Relaxed structures: P63/mmc Sr(0001) on Fm-3m SrO(100)

5 cells of Sr(0001) on 6 of SrO(100), with [1-100] along [011]; the film is strained by +2.2% and −1.7% in the plane and −0.1% along its normal. The learned potential PET-MAD placed the film on the substrate, for up to three pairs of terminations. DFT then relaxed up to 6 Å on each side of the interface, with the rest of the substrate held and the rest of the film rigid, and the same atoms of each slab alone.

The interface (O42Sr62), relaxed in r2SCAN+rVV10:
104
Lattice="-7.2816 0 0 -3.6408 -10.9224 0 0 0 43.2" pbc="T T F"
Sr -7.282 -7.282 7.109
Sr -3.641 -7.282 7.109
Sr -7.282 -3.641 7.109
Sr -3.641 -3.641 7.109
Sr -3.641 0 7.109
Sr 0 0 7.109
O -9.103 -9.106 7.179
O -5.462 -9.106 7.179
O -5.462 -5.466 7.179
O -1.822 -5.466 7.179
O -5.462 -1.825 7.179
O -1.821 -1.825 7.179
O -7.283 -10.921 9.66
O -3.642 -10.921 9.66
Sr -9.102 -9.1 9.659
Sr -5.461 -9.1 9.659
O -7.283 -7.28 9.66
O -3.642 -7.28 9.66
Sr -5.461 -5.46 9.659
Sr -1.82 -5.46 9.659
O -7.283 -3.639 9.66
O -3.642 -3.639 9.66
Sr -5.461 -1.819 9.659
Sr -1.82 -1.819 9.659
O -9.102 -9.102 12.24
O -5.461 -9.102 12.24
Sr -7.282 -7.282 12.24
Sr -3.641 -7.282 12.24
O -5.461 -5.461 12.24
O -1.82 -5.461 12.24
Sr -7.282 -3.641 12.24
Sr -3.641 -3.641 12.24
O -5.461 -1.82 12.24
O -1.82 -1.82 12.24
Sr -3.641 0 12.24
Sr 0 0 12.24
Sr -9.102 -9.102 14.814
Sr -5.461 -9.102 14.814
O -7.282 -7.282 14.814
O -3.641 -7.282 14.814
Sr -5.461 -5.461 14.814
Sr -1.82 -5.461 14.814
O -7.282 -3.641 14.814
O -3.641 -3.641 14.814
Sr -5.461 -1.82 14.814
Sr -1.82 -1.82 14.814
O -3.641 0 14.814
O 0 0 14.814
O -9.102 -9.102 17.389
O -5.461 -9.102 17.389
Sr -7.282 -7.282 17.389
Sr -3.641 -7.282 17.389
O -5.461 -5.461 17.389
O -1.82 -5.461 17.389
Sr -7.282 -3.641 17.389
Sr -3.641 -3.641 17.389
O -5.461 -1.82 17.389
O -1.82 -1.82 17.389
Sr -3.641 0 17.389
Sr 0 0 17.389
Sr -5.465 -9.101 19.936
Sr -5.466 -5.474 19.924
Sr -1.825 -1.807 19.924
Sr -9.107 -9.101 19.994
O -7.328 -7.277 19.99
O -3.604 -7.277 19.989
Sr -1.826 -5.464 19.961
O -7.287 -3.641 19.966
O -3.646 -3.64 19.965
Sr -5.466 -1.817 19.962
O -7.245 -0.004 19.989
O -3.687 -0.004 19.99
O -5.47 -9.101 22.335
O -5.471 -5.468 22.334
O -1.829 -1.812 22.334
Sr -7.233 -7.273 22.546
Sr -3.707 -7.272 22.547
Sr -7.292 -3.641 22.468
Sr -3.652 -3.639 22.468
Sr -3.592 -0.007 22.545
Sr -0.067 -0.008 22.546
O -9.113 -9.1 22.745
O -1.832 -5.391 22.749
O -5.472 -1.888 22.747
Sr -9.129 -9.097 25.331
Sr -1.851 -5 25.347
Sr -5.486 -2.27 25.346
Sr -5.5 -6.844 26.172
Sr -1.866 -0.413 26.172
Sr -2.763 -6.95 29.187
Sr -6.538 -4.604 29.25
Sr -2.904 -2.667 29.241
Sr -6.4 -0.318 29.186
Sr -6.461 -9.085 29.41
Sr -9.182 -9.096 32.774
Sr -5.541 -6.911 32.774
Sr -1.9 -4.727 32.774
Sr -5.541 -2.542 32.774
Sr -1.9 -0.358 32.774
Sr -6.668 -9.086 36.211
Sr -3.027 -6.902 36.211
Sr -6.668 -4.718 36.211
Sr -3.027 -2.533 36.211
Sr -6.668 -0.349 36.211

The strained slab of P63/mmc Sr(0001) alone (Sr20), relaxed in r2SCAN+rVV10:
20
Lattice="-7.2816 0 0 -3.6408 -10.9224 0 0 0 24" pbc="T T F"
Sr -9.078 -9.084 6.804
Sr -5.437 -6.9 6.803
Sr -1.796 -4.713 6.802
Sr -5.437 -2.531 6.802
Sr -1.797 -0.345 6.804
Sr -6.544 -9.086 10.241
Sr -2.905 -6.899 10.24
Sr -6.544 -4.72 10.241
Sr -2.902 -2.53 10.241
Sr -6.545 -0.351 10.24
Sr -9.174 -9.091 13.761
Sr -5.533 -6.907 13.761
Sr -1.893 -4.722 13.761
Sr -5.533 -2.538 13.761
Sr -1.893 -0.353 13.761
Sr -6.66 -9.082 17.198
Sr -3.02 -6.897 17.198
Sr -6.66 -4.713 17.198
Sr -3.02 -2.528 17.198
Sr -6.66 -0.344 17.198
